Relaxed structures from a DFT study of interstitial C at the (103)[010] symmetric tilt grain boundary in C11b WSi2

They can include metastable forms and reference structures, such as a clean host or a free molecule. Learned potentials proposed many of the starting structures, and made any amorphous part.

A periodic cell (CSi140W70), relaxed in r2SCAN with the first 15 atoms held:
211
Lattice="8.029 -6.1993 0 8.029 6.1993 0 0 0 28.3494" pbc="T T T"
Si 8.029 -5.702 0
W 6.423 -3.681 0
W 9.635 -3.681 0
Si 4.817 -1.635 0
Si 8.029 -1.635 0
Si 11.241 -1.635 0
Si 3.212 0.497 0
Si 6.423 0.497 0
Si 9.635 0.497 0
Si 12.846 0.497 0
W 4.817 2.518 0
W 8.029 2.518 0
W 11.241 2.518 0
Si 6.423 4.564 0
Si 9.635 4.564 0
Si 8.063 -4.104 2.024
Si 3.248 -2.022 2.021
Si 6.46 -2.022 2.02
Si 9.671 -2.022 2.02
Si 12.882 -2.021 2.021
W 1.667 0.034 2.037
W 4.879 0.034 2.035
W 8.09 0.034 2.036
W 11.302 0.034 2.037
W 14.513 0.034 2.035
Si 3.245 2.095 2.024
Si 6.457 2.095 2.024
Si 9.669 2.095 2.024
Si 12.88 2.095 2.024
Si 8.066 4.178 2.02
W 4.856 -2.447 4.041
W 8.068 -2.447 4.041
W 11.279 -2.447 4.042
Si 3.25 -0.39 4.039
Si 6.462 -0.39 4.038
Si 9.673 -0.39 4.038
Si 12.885 -0.39 4.039
W 6.462 3.753 4.041
W 9.673 3.753 4.042
Si 8.067 5.809 4.039
Si 6.464 -4.506 4.053
Si 9.675 -4.506 4.053
Si 4.857 1.693 4.053
Si 8.069 1.694 4.052
Si 11.281 1.694 4.053
Si 6.465 -2.876 6.05
Si 4.858 3.323 6.05
Si 8.07 3.323 6.05
Si 11.282 3.324 6.05
W 8.071 -4.937 6.062
Si 9.676 -2.876 6.05
Si 1.648 -0.796 6.068
Si 4.86 -0.796 6.069
Si 8.071 -0.797 6.068
Si 11.282 -0.797 6.068
Si 14.494 -0.796 6.069
W 3.252 1.262 6.061
W 6.465 1.263 6.059
W 9.677 1.262 6.06
W 12.888 1.263 6.061
Si 4.862 -3.286 8.088
Si 8.071 -3.286 8.09
Si 11.282 -3.288 8.089
W 3.253 -1.226 8.078
W 6.466 -1.227 8.074
W 9.678 -1.227 8.078
W 12.887 -1.226 8.074
Si 1.648 0.834 8.071
Si 4.86 0.833 8.068
Si 8.072 0.832 8.067
Si 11.283 0.833 8.069
Si 14.494 0.833 8.07
Si 6.465 2.912 8.086
Si 9.68 2.912 8.086
W 8.075 4.975 8.075
Si 8.073 -5.77 10.098
W 6.466 -3.714 10.099
W 9.678 -3.716 10.106
Si 4.862 -1.657 10.086
Si 8.072 -1.659 10.089
Si 11.284 -1.656 10.089
Si 3.255 0.428 10.1
Si 6.468 0.422 10.095
Si 9.679 0.423 10.1
Si 12.888 0.425 10.098
W 4.858 2.481 10.088
W 8.076 2.482 10.087
W 11.286 2.483 10.098
Si 6.466 4.54 10.082
Si 9.681 4.545 10.086
Si 8.067 -4.139 12.13
Si 3.257 -2.057 12.123
Si 6.464 -2.056 12.124
Si 9.678 -2.059 12.134
Si 12.889 -2.059 12.109
W 1.653 0.008 12.125
W 4.87 0.003 12.093
W 8.085 -0.002 12.099
W 11.302 -0.001 12.121
W 14.501 0.006 12.073
Si 3.252 2.065 12.118
Si 6.468 2.052 12.098
Si 9.69 2.055 12.104
Si 12.892 2.056 12.124
Si 8.075 4.141 12.095
Si 6.448 -4.525 14.139
Si 6.44 -0.458 14.146
Si 12.905 -0.455 14.133
Si 4.821 1.66 14.127
Si 8.096 1.656 14.1
W 6.495 3.717 14.078
W 9.681 3.712 14.134
Si 8.053 5.761 14.122
Si 9.664 -4.525 14.177
W 4.839 -2.478 14.163
W 8.054 -2.475 14.17
W 11.277 -2.481 14.172
Si 3.247 -0.453 14.156
Si 9.655 -0.461 14.167
Si 11.266 1.654 14.168
Si 6.476 1.958 15.954
Si 12.898 -2.037 16.147
Si 8.092 4.191 16.087
Si 8.037 -4.125 16.196
Si 3.2 -2.067 16.191
Si 6.413 -2.066 16.195
Si 9.641 -2.07 16.204
W 1.615 0.011 16.233
W 4.805 0.004 16.212
W 8.009 0.003 16.223
W 11.23 -0.013 16.246
W 14.472 0.055 16.177
Si 9.617 2.038 16.179
Si 3.214 2.06 16.228
Si 12.826 2.053 16.191
C 6.124 3.203 17.277
Si 8.041 -5.76 18.213
W 6.391 -3.726 18.234
W 9.601 -3.725 18.244
Si 4.78 -1.684 18.244
Si 8.01 -1.678 18.247
Si 11.223 -1.69 18.247
Si 3.164 0.36 18.244
Si 6.378 0.355 18.237
Si 9.601 0.404 18.231
Si 12.805 0.432 18.219
W 7.948 2.45 18.248
W 11.185 2.473 18.224
Si 9.585 4.523 18.235
Si 6.434 4.727 18.286
W 4.678 2.358 18.382
Si 4.776 -3.309 20.244
Si 9.578 2.888 20.246
Si 7.995 -3.305 20.252
Si 11.179 -3.295 20.305
W 3.159 -1.27 20.268
W 6.388 -1.251 20.264
W 9.6 -1.244 20.268
W 12.818 -1.238 20.256
Si 1.572 0.81 20.282
Si 4.765 0.776 20.319
Si 7.986 0.81 20.274
Si 11.199 0.817 20.264
Si 14.419 0.828 20.271
Si 6.368 2.895 20.308
W 7.986 4.955 20.256
W 7.988 -4.956 22.282
Si 6.382 -2.893 22.295
Si 9.588 -2.889 22.305
Si 1.568 -0.813 22.281
Si 4.77 -0.823 22.283
Si 7.99 -0.815 22.278
Si 11.197 -0.807 22.279
Si 14.411 -0.811 22.276
W 3.16 1.244 22.309
W 6.385 1.244 22.292
W 9.594 1.246 22.285
W 12.806 1.243 22.274
Si 4.772 3.308 22.309
Si 7.991 3.306 22.301
Si 11.195 3.302 22.292
Si 6.383 -4.518 24.293
Si 9.592 -4.518 24.303
W 4.779 -2.462 24.305
W 7.989 -2.46 24.307
W 11.202 -2.457 24.309
Si 3.172 -0.404 24.314
Si 6.385 -0.404 24.311
Si 9.596 -0.402 24.309
Si 12.808 -0.401 24.308
Si 4.777 1.682 24.304
Si 7.992 1.681 24.299
Si 11.201 1.681 24.293
W 6.386 3.741 24.304
W 9.594 3.739 24.306
Si 7.99 5.797 24.31
Si 7.993 -4.11 26.326
Si 3.176 -2.029 26.329
Si 6.386 -2.029 26.329
Si 9.598 -2.028 26.33
Si 12.81 -2.027 26.329
W 1.542 0.027 26.315
W 4.755 0.026 26.314
W 7.967 0.027 26.313
W 11.179 0.028 26.312
W 14.39 0.026 26.309
Si 3.177 2.089 26.327
Si 6.39 2.089 26.328
Si 9.601 2.088 26.326
Si 12.813 2.088 26.325
Si 7.994 4.172 26.329

A periodic cell (CSi140W70), relaxed in r2SCAN with the first 15 atoms held:
211
Lattice="8.029 -6.1993 0 8.029 6.1993 0 0 0 28.3494" pbc="T T T"
Si 8.029 -5.702 0
W 6.423 -3.681 0
W 9.635 -3.681 0
Si 4.817 -1.635 0
Si 8.029 -1.635 0
Si 11.241 -1.635 0
Si 3.212 0.497 0
Si 6.423 0.497 0
Si 9.635 0.497 0
Si 12.846 0.497 0
W 4.817 2.518 0
W 8.029 2.518 0
W 11.241 2.518 0
Si 6.423 4.564 0
Si 9.635 4.564 0
Si 8.017 -4.111 2.024
Si 3.198 -2.027 2.021
Si 6.41 -2.028 2.02
Si 9.623 -2.028 2.021
Si 12.834 -2.028 2.023
W 1.582 0.027 2.039
W 4.793 0.028 2.036
W 8.006 0.028 2.038
W 11.217 0.028 2.037
W 14.429 0.027 2.037
Si 3.198 2.09 2.024
Si 6.412 2.09 2.025
Si 9.623 2.089 2.025
Si 12.834 2.089 2.024
Si 8.016 4.171 2.023
W 4.803 -2.457 4.042
W 8.015 -2.457 4.041
W 11.227 -2.458 4.043
Si 3.198 -0.401 4.04
Si 6.407 -0.4 4.037
Si 9.623 -0.401 4.04
Si 12.835 -0.403 4.042
W 6.411 3.741 4.048
W 9.623 3.742 4.047
Si 8.014 5.796 4.043
Si 6.41 -4.519 4.053
Si 9.621 -4.518 4.055
Si 4.801 1.684 4.054
Si 8.017 1.684 4.055
Si 11.228 1.681 4.055
Si 6.406 -2.895 6.048
Si 9.618 -2.895 6.045
W 8.011 -4.959 6.065
Si 1.595 -0.814 6.076
Si 4.797 -0.811 6.067
Si 8.008 -0.811 6.053
Si 11.229 -0.814 6.074
Si 14.437 -0.818 6.083
W 3.202 1.246 6.066
W 9.623 1.249 6.067
W 12.835 1.245 6.064
W 6.405 1.251 6.064
Si 4.802 3.313 6.06
Si 8.019 3.309 6.056
Si 11.231 3.308 6.054
W 9.594 -1.244 8.049
Si 7.989 0.815 8.048
Si 4.807 -3.313 8.097
Si 8.017 -3.322 8.077
Si 11.215 -3.31 8.094
W 3.204 -1.249 8.09
W 6.398 -1.241 8.06
W 12.83 -1.242 8.097
Si 1.597 0.806 8.076
Si 4.805 0.823 8.081
Si 11.25 0.813 8.075
Si 14.441 0.807 8.085
Si 6.419 2.904 8.107
Si 9.635 2.9 8.098
W 8.026 4.948 8.092
Si 7.958 -1.725 10.031
Si 9.586 0.469 9.95
Si 8.031 -5.812 10.114
W 9.604 -3.774 10.102
W 6.411 -3.746 10.108
Si 4.825 -1.671 10.097
Si 11.172 -1.68 10.094
Si 3.224 0.41 10.116
Si 6.432 0.419 10.098
W 4.815 2.488 10.124
W 8.045 2.459 10.123
W 11.244 2.457 10.125
Si 6.43 4.535 10.11
Si 9.65 4.524 10.114
Si 12.844 0.394 10.155
C 9.963 -0.707 11.323
Si 8.016 -4.181 12.136
Si 6.464 -2.059 12.144
W 1.653 -0.007 12.144
W 4.869 -0.007 12.09
W 14.53 -0.013 12.114
Si 3.251 2.034 12.146
Si 9.602 -2.273 12.194
Si 3.251 -2.052 12.159
Si 12.888 -2.051 12.165
W 8.047 0.014 12.158
Si 6.456 2.048 12.152
Si 9.684 2.094 12.179
Si 12.921 2.12 12.158
Si 8.053 4.133 12.156
W 11.481 0.13 12.329
Si 9.66 -4.555 14.194
Si 6.449 -4.527 14.191
W 4.863 -2.452 14.197
W 8.057 -2.485 14.178
W 11.263 -2.496 14.183
Si 3.236 -0.455 14.182
Si 6.462 -0.443 14.189
Si 8.046 1.65 14.193
Si 4.841 1.657 14.171
W 6.448 3.704 14.191
W 9.66 3.721 14.192
Si 8.052 5.734 14.186
Si 9.657 -0.461 14.268
Si 12.916 -0.469 14.279
Si 11.313 1.709 14.263
Si 8.044 -4.145 16.218
Si 6.444 -2.053 16.226
Si 9.661 -2.07 16.239
Si 12.853 -2.069 16.235
Si 3.228 -2.049 16.223
W 1.605 -0.002 16.245
W 4.829 0.006 16.221
W 14.448 0.001 16.238
Si 3.225 2.049 16.212
Si 6.441 2.049 16.219
Si 9.653 2.056 16.228
Si 12.86 2.058 16.233
Si 8.042 4.137 16.22
W 8.05 -0.005 16.256
W 11.243 -0.007 16.303
Si 8.05 -5.773 18.248
W 6.443 -3.717 18.245
W 9.65 -3.723 18.247
Si 3.225 0.423 18.241
Si 6.436 0.425 18.247
W 4.832 2.477 18.246
W 8.041 2.481 18.247
Si 4.833 -1.657 18.256
Si 8.046 -1.66 18.263
Si 11.254 -1.661 18.27
Si 9.651 0.419 18.258
Si 12.864 0.424 18.258
W 11.257 2.488 18.25
Si 6.438 4.538 18.26
Si 9.648 4.538 18.255
Si 4.833 -3.287 20.258
Si 8.045 -3.289 20.258
Si 11.256 -3.29 20.258
W 3.227 -1.227 20.269
W 6.436 -1.228 20.27
W 9.647 -1.228 20.278
W 12.865 -1.228 20.274
Si 1.621 0.83 20.277
Si 4.831 0.831 20.276
Si 8.041 0.831 20.278
Si 11.255 0.833 20.281
Si 14.468 0.832 20.278
Si 6.437 2.91 20.257
Si 9.649 2.913 20.257
W 8.043 4.972 20.27
W 8.044 -4.938 22.287
Si 6.438 -2.877 22.298
Si 9.65 -2.877 22.299
Si 1.621 -0.797 22.278
Si 4.832 -0.797 22.278
Si 8.043 -0.798 22.28
Si 11.256 -0.797 22.28
Si 14.469 -0.797 22.28
W 3.226 1.261 22.287
W 6.438 1.262 22.287
W 9.649 1.262 22.286
W 12.862 1.262 22.286
Si 4.832 3.322 22.299
Si 8.043 3.322 22.297
Si 11.255 3.323 22.296
Si 6.438 -4.506 24.296
Si 9.65 -4.506 24.296
W 4.831 -2.447 24.306
W 8.042 -2.446 24.307
W 11.255 -2.447 24.307
Si 3.225 -0.391 24.309
Si 6.437 -0.391 24.309
Si 9.648 -0.391 24.31
Si 12.86 -0.39 24.31
Si 4.832 1.693 24.296
Si 8.043 1.694 24.296
Si 11.255 1.694 24.295
W 6.437 3.753 24.306
W 9.649 3.753 24.306
Si 8.043 5.809 24.309
Si 8.041 -4.104 26.325
Si 3.225 -2.021 26.328
Si 6.436 -2.021 26.329
Si 9.648 -2.021 26.329
Si 12.86 -2.021 26.329
W 1.628 0.034 26.312
W 4.84 0.035 26.311
W 8.052 0.034 26.312
W 11.263 0.034 26.312
W 14.475 0.034 26.311
Si 3.224 2.096 26.325
Si 6.436 2.096 26.325
Si 9.648 2.096 26.325
Si 12.859 2.096 26.325
Si 8.043 4.178 26.329

A slab (CSi140W70), relaxed in r2SCAN with the first 15 atoms held:
211
Lattice="8.029 -6.1993 0 8.029 6.1993 0 0 0 39.41" pbc="T T F"
Si 8.028 -5.709 20.717
W 6.422 -3.69 20.716
W 9.634 -3.69 20.716
Si 4.816 -1.646 20.717
Si 8.028 -1.646 20.717
Si 11.24 -1.646 20.717
Si 3.211 0.49 20.717
Si 6.422 0.49 20.717
Si 9.634 0.49 20.717
Si 12.845 0.49 20.717
W 4.816 2.509 20.716
W 8.028 2.509 20.716
W 11.24 2.509 20.716
Si 6.422 4.553 20.717
Si 9.634 4.553 20.717
Si 3.218 -0.513 6.494
Si 6.429 -0.513 6.494
Si 9.641 -0.513 6.494
Si 12.852 -0.513 6.494
Si 8.035 5.686 6.494
Si 6.422 -4.499 6.585
Si 9.633 -4.499 6.585
Si 4.816 1.7 6.585
Si 8.027 1.701 6.585
Si 11.238 1.7 6.585
W 4.822 -2.537 6.667
W 8.034 -2.537 6.667
W 11.246 -2.537 6.667
W 6.428 3.663 6.667
W 9.64 3.663 6.667
W 1.608 -0.015 8.549
W 4.82 -0.015 8.549
W 8.031 -0.015 8.548
W 11.243 -0.015 8.549
W 14.454 -0.015 8.549
Si 8.032 -4.156 8.563
Si 3.215 -2.102 8.56
Si 6.426 -2.102 8.56
Si 9.638 -2.102 8.56
Si 12.85 -2.102 8.56
Si 3.215 2.043 8.562
Si 6.426 2.043 8.562
Si 9.638 2.043 8.563
Si 12.849 2.043 8.562
Si 8.032 4.098 8.56
Si 8.032 -5.793 10.57
W 6.425 -3.734 10.617
W 9.637 -3.734 10.617
Si 4.82 -1.67 10.595
Si 8.031 -1.67 10.595
Si 11.243 -1.67 10.595
Si 3.214 0.406 10.57
Si 6.426 0.406 10.57
Si 9.637 0.406 10.57
Si 12.849 0.406 10.57
W 4.82 2.466 10.617
W 8.031 2.466 10.617
W 11.243 2.466 10.617
Si 6.426 4.529 10.595
Si 9.637 4.529 10.595
Si 4.82 -3.31 12.606
Si 8.031 -3.31 12.606
Si 11.243 -3.31 12.606
W 3.214 -1.248 12.619
W 6.426 -1.248 12.619
W 9.637 -1.248 12.619
W 12.849 -1.248 12.619
Si 1.608 0.812 12.619
Si 4.82 0.812 12.619
Si 8.031 0.812 12.619
Si 11.243 0.812 12.619
Si 14.454 0.812 12.619
Si 6.426 2.889 12.606
Si 9.637 2.889 12.606
W 8.031 4.952 12.619
W 8.031 -4.956 14.644
Si 6.425 -2.895 14.649
Si 9.637 -2.895 14.649
Si 1.608 -0.815 14.627
Si 4.82 -0.815 14.627
Si 8.031 -0.815 14.627
Si 11.243 -0.815 14.627
Si 14.454 -0.815 14.627
W 3.214 1.244 14.644
W 6.425 1.244 14.644
W 9.637 1.244 14.644
W 12.848 1.244 14.644
Si 4.819 3.304 14.649
Si 8.031 3.304 14.649
Si 11.243 3.304 14.649
Si 6.425 -4.523 16.652
Si 9.637 -4.523 16.651
W 4.819 -2.462 16.666
W 8.031 -2.462 16.666
W 11.242 -2.462 16.666
Si 3.213 -0.408 16.667
Si 6.425 -0.408 16.667
Si 9.636 -0.408 16.667
Si 12.848 -0.408 16.667
Si 4.819 1.676 16.652
Si 8.031 1.676 16.652
Si 11.242 1.676 16.651
W 6.425 3.737 16.666
W 9.636 3.737 16.666
Si 8.031 5.792 16.667
Si 8.03 -4.115 18.689
Si 3.213 -2.035 18.69
Si 6.425 -2.035 18.69
Si 9.636 -2.035 18.69
Si 12.848 -2.035 18.69
W 1.608 0.022 18.676
W 4.819 0.022 18.678
W 8.031 0.022 18.677
W 11.243 0.022 18.677
W 14.455 0.022 18.678
Si 3.212 2.084 18.688
Si 6.424 2.084 18.689
Si 9.636 2.084 18.689
Si 12.848 2.084 18.689
Si 8.031 4.165 18.69
Si 8.027 -4.116 22.748
Si 3.21 -2.035 22.747
Si 6.421 -2.036 22.747
Si 9.633 -2.036 22.747
Si 12.845 -2.036 22.747
W 1.603 0.022 22.75
Si 3.21 2.083 22.748
Si 6.422 2.084 22.749
Si 9.633 2.084 22.749
Si 12.844 2.084 22.749
Si 8.026 4.164 22.747
W 4.816 0.023 22.753
W 8.026 0.023 22.753
W 11.237 0.023 22.753
W 14.447 0.022 22.753
Si 6.421 -4.521 24.783
Si 9.634 -4.521 24.783
W 4.816 -2.46 24.765
W 8.028 -2.46 24.762
W 11.24 -2.46 24.762
Si 3.211 -0.404 24.768
Si 6.424 -0.405 24.768
Si 9.634 -0.405 24.769
Si 12.844 -0.405 24.769
Si 4.818 1.679 24.783
Si 8.029 1.68 24.786
Si 11.239 1.68 24.786
W 6.423 3.739 24.765
W 9.634 3.739 24.765
Si 8.027 5.795 24.768
W 8.022 -4.951 26.783
Si 6.423 -2.892 26.792
Si 9.635 -2.894 26.789
Si 1.606 -0.811 26.807
Si 4.823 -0.812 26.806
Si 8.031 -0.815 26.809
Si 11.239 -0.815 26.809
Si 14.447 -0.812 26.807
W 3.218 1.248 26.783
W 6.425 1.249 26.792
W 9.635 1.248 26.793
W 12.844 1.248 26.792
Si 4.818 3.307 26.792
Si 8.03 3.31 26.793
Si 11.24 3.31 26.793
Si 4.816 -3.293 28.842
Si 8.027 -3.297 28.838
Si 11.243 -3.297 28.839
W 3.216 -1.231 28.798
W 6.425 -1.238 28.797
W 9.635 -1.244 28.795
W 12.846 -1.238 28.798
Si 1.606 0.831 28.804
Si 4.823 0.832 28.817
Si 8.032 0.823 28.822
Si 11.24 0.823 28.822
Si 14.448 0.832 28.818
Si 6.426 2.906 28.842
Si 9.636 2.902 28.846
W 8.026 4.968 28.798
Si 7.99 -5.783 30.848
W 9.634 -3.719 30.815
Si 3.252 0.418 30.847
Si 9.637 4.572 30.828
W 6.411 -3.726 30.858
Si 4.837 -1.68 30.873
Si 8.03 -1.678 30.874
Si 11.244 -1.677 30.873
Si 6.424 0.389 30.853
Si 9.636 0.391 30.856
Si 12.848 0.391 30.852
W 4.835 2.472 30.857
W 8.039 2.486 30.861
W 11.234 2.486 30.861
Si 6.406 4.519 30.873
W 8.011 -0.032 32.745
W 11.263 -0.031 32.745
W 1.609 0.073 32.688
Si 3.145 -1.963 32.811
W 4.825 -0.05 32.777
W 14.445 -0.052 32.777
Si 8.098 4.236 32.811
Si 9.636 -1.943 32.907
Si 6.393 1.982 32.915
Si 9.637 2.002 32.921
Si 12.88 1.984 32.919
Si 6.48 -2.068 32.953
Si 12.789 -2.068 32.955
Si 7.754 -4.202 33.148
C 9.638 -3.804 33.068
Si 3.495 2.002 33.157

A slab (CSi140W70), relaxed in r2SCAN with the first 15 atoms held:
211
Lattice="8.029 -6.1993 0 8.029 6.1993 0 0 0 39.41" pbc="T T F"
Si 8.028 -5.709 20.717
W 6.422 -3.69 20.716
W 9.634 -3.69 20.716
Si 4.816 -1.646 20.717
Si 8.028 -1.646 20.717
Si 11.24 -1.646 20.717
Si 3.211 0.49 20.717
Si 6.422 0.49 20.717
Si 9.634 0.49 20.717
Si 12.845 0.49 20.717
W 4.816 2.509 20.716
W 8.028 2.509 20.716
W 11.24 2.509 20.716
Si 6.422 4.553 20.717
Si 9.634 4.553 20.717
Si 3.217 -0.509 6.494
Si 6.428 -0.509 6.494
Si 9.64 -0.509 6.494
Si 12.851 -0.509 6.494
Si 8.034 5.69 6.494
Si 6.421 -4.495 6.585
Si 9.632 -4.495 6.586
Si 4.814 1.704 6.585
Si 8.026 1.705 6.586
Si 11.237 1.704 6.585
W 4.821 -2.533 6.668
W 8.033 -2.533 6.668
W 11.244 -2.533 6.668
W 6.427 3.666 6.668
W 9.639 3.667 6.668
W 1.607 -0.011 8.549
W 4.818 -0.011 8.549
W 8.03 -0.011 8.549
W 11.242 -0.011 8.549
W 14.453 -0.011 8.549
Si 8.031 -4.153 8.563
Si 3.214 -2.098 8.56
Si 6.425 -2.098 8.56
Si 9.637 -2.098 8.56
Si 12.848 -2.098 8.56
Si 3.213 2.046 8.563
Si 6.425 2.046 8.563
Si 9.637 2.046 8.563
Si 12.848 2.046 8.563
Si 8.031 4.101 8.56
Si 8.03 -5.79 10.57
W 6.424 -3.731 10.617
W 9.636 -3.731 10.617
Si 4.819 -1.667 10.595
Si 8.03 -1.667 10.595
Si 11.242 -1.667 10.595
Si 3.213 0.41 10.57
Si 6.425 0.41 10.57
Si 9.636 0.41 10.57
Si 12.848 0.409 10.57
W 4.818 2.469 10.617
W 8.03 2.469 10.617
W 11.242 2.469 10.617
Si 6.425 4.532 10.595
Si 9.636 4.532 10.595
Si 4.819 -3.308 12.606
Si 8.03 -3.308 12.606
Si 11.242 -3.308 12.606
W 3.213 -1.245 12.619
W 6.424 -1.245 12.619
W 9.636 -1.245 12.619
W 12.848 -1.245 12.619
Si 1.607 0.814 12.619
Si 4.819 0.814 12.619
Si 8.03 0.814 12.619
Si 11.242 0.814 12.619
Si 14.453 0.814 12.619
Si 6.425 2.892 12.606
Si 9.636 2.892 12.606
W 8.03 4.954 12.619
W 8.03 -4.954 14.644
Si 6.424 -2.893 14.649
Si 9.636 -2.893 14.649
Si 1.607 -0.813 14.627
Si 4.819 -0.813 14.627
Si 8.03 -0.813 14.627
Si 11.242 -0.813 14.627
Si 14.453 -0.813 14.627
W 3.213 1.246 14.644
W 6.424 1.246 14.644
W 9.636 1.246 14.644
W 12.847 1.246 14.644
Si 4.818 3.306 14.649
Si 8.03 3.306 14.649
Si 11.242 3.306 14.649
Si 6.424 -4.522 16.651
Si 9.636 -4.522 16.651
W 4.818 -2.461 16.666
W 8.03 -2.461 16.666
W 11.241 -2.461 16.666
Si 3.213 -0.406 16.666
Si 6.424 -0.406 16.666
Si 9.635 -0.406 16.666
Si 12.847 -0.406 16.666
Si 4.818 1.677 16.651
Si 8.03 1.677 16.651
Si 11.242 1.677 16.651
W 6.424 3.738 16.666
W 9.636 3.739 16.666
Si 8.03 5.793 16.666
Si 8.03 -4.115 18.687
Si 3.212 -2.034 18.689
Si 6.424 -2.034 18.689
Si 9.635 -2.034 18.689
Si 12.847 -2.034 18.689
W 1.607 0.023 18.678
W 4.819 0.023 18.677
W 8.03 0.023 18.677
W 11.242 0.023 18.678
W 14.453 0.023 18.677
Si 3.212 2.084 18.687
Si 6.424 2.084 18.687
Si 9.635 2.084 18.687
Si 12.847 2.084 18.687
Si 8.029 4.165 18.689
Si 8.027 -4.117 22.746
Si 3.209 -2.036 22.745
Si 6.421 -2.036 22.744
Si 9.633 -2.036 22.745
Si 12.844 -2.036 22.745
Si 3.209 2.082 22.747
Si 6.421 2.082 22.746
Si 9.633 2.082 22.746
Si 12.844 2.083 22.746
Si 8.027 4.163 22.745
W 1.602 0.021 22.756
W 4.813 0.021 22.756
W 8.025 0.021 22.756
W 11.237 0.021 22.756
W 14.448 0.021 22.755
Si 6.421 -4.523 24.782
Si 9.634 -4.522 24.782
W 4.815 -2.462 24.767
W 8.027 -2.462 24.766
W 11.238 -2.464 24.765
Si 3.209 -0.406 24.766
Si 6.421 -0.407 24.767
Si 9.633 -0.407 24.766
Si 12.844 -0.408 24.766
Si 4.816 1.678 24.784
Si 8.027 1.678 24.784
Si 11.237 1.677 24.782
W 6.421 3.735 24.766
W 9.633 3.736 24.765
Si 8.027 5.792 24.766
W 8.03 -4.956 26.79
Si 6.421 -2.897 26.785
Si 9.633 -2.895 26.787
Si 1.605 -0.819 26.804
Si 4.813 -0.815 26.802
Si 8.029 -0.815 26.802
Si 11.237 -0.819 26.804
Si 14.45 -0.823 26.806
W 3.21 1.244 26.795
W 6.421 1.244 26.798
W 9.632 1.243 26.796
W 12.841 1.243 26.79
Si 4.816 3.302 26.79
Si 8.026 3.303 26.79
Si 11.238 3.305 26.786
Si 4.815 -3.303 28.828
Si 8.028 -3.304 28.828
Si 11.233 -3.298 28.839
W 12.841 -1.252 28.797
W 3.215 -1.242 28.799
W 6.421 -1.229 28.798
W 9.627 -1.242 28.8
Si 1.605 0.819 28.814
Si 4.812 0.821 28.815
Si 8.031 0.821 28.815
Si 11.238 0.819 28.814
Si 14.45 0.816 28.803
Si 9.639 2.902 28.839
W 8.03 4.947 28.796
Si 6.422 2.894 28.85
Si 8.033 -5.813 30.841
W 6.421 -3.736 30.812
Si 4.833 -1.68 30.849
Si 8.009 -1.681 30.85
Si 6.421 0.396 30.833
Si 12.838 0.387 30.841
Si 6.421 4.555 30.836
W 9.63 -3.728 30.861
Si 11.226 -1.673 30.855
Si 3.196 0.395 30.852
Si 9.646 0.395 30.852
W 4.813 2.46 30.896
W 8.031 2.461 30.898
W 11.243 2.473 30.861
Si 9.646 4.528 30.854
W 1.61 -0.044 32.743
W 11.234 -0.046 32.743
W 14.449 -0.016 32.726
Si 6.416 -2.17 32.823
Si 12.823 -1.967 32.845
W 4.905 -0.009 32.8
W 7.94 -0.011 32.8
Si 8.046 4.237 32.841
Si 8.025 -4.204 32.919
Si 3.2 -2.007 32.865
Si 9.636 -2.005 32.863
Si 3.144 1.975 32.931
Si 9.708 1.974 32.932
Si 12.847 1.996 32.919
Si 6.424 2.323 32.9
C 6.422 0.786 33.89
